Relaxed structures: PdSn with Ni on 5 of 12 Pd sites and Bi on 6 of 12 Sn sites

The cell and atoms relaxed within their starting symmetry. The learned potential PET-MAD chose the sites of any additives.

The crystal (Bi6Ni5Pd7Sn6), relaxed in r2SCAN:
24
Lattice="6.8231 0.2288 -0.4527 2.1556 7.9388 0.2232 2.4766 3.4329 8.9307" pbc="T T T"
Ni 6.309 1.39 1.138
Bi 1.693 2.65 1.199
Pd 7.4 5.458 1.218
Sn 2.835 6.775 1.413
Bi 5.119 3.805 1.486
Bi 6.171 7.932 1.621
Pd 2.867 4.588 3.027
Ni 3.942 8.402 3.086
Bi 8.57 9.225 4.049
Sn 7.518 5.346 4.058
Pd 5.211 3.967 4.333
Pd 6.249 7.661 4.449
Bi 2.907 2.251 4.608
Sn 3.924 6.352 4.795
Pd 7.437 3.104 5.706
Ni 8.614 7.101 5.758
Sn 5.195 3.882 7.048
Sn 6.328 7.624 7.143
Bi 8.656 4.998 7.392
Ni 4.108 6.224 7.388
Sn 9.804 8.739 7.395
Pd 5.152 10.113 7.643
Ni 6.36 5.552 8.695
Pd 7.571 9.501 8.7
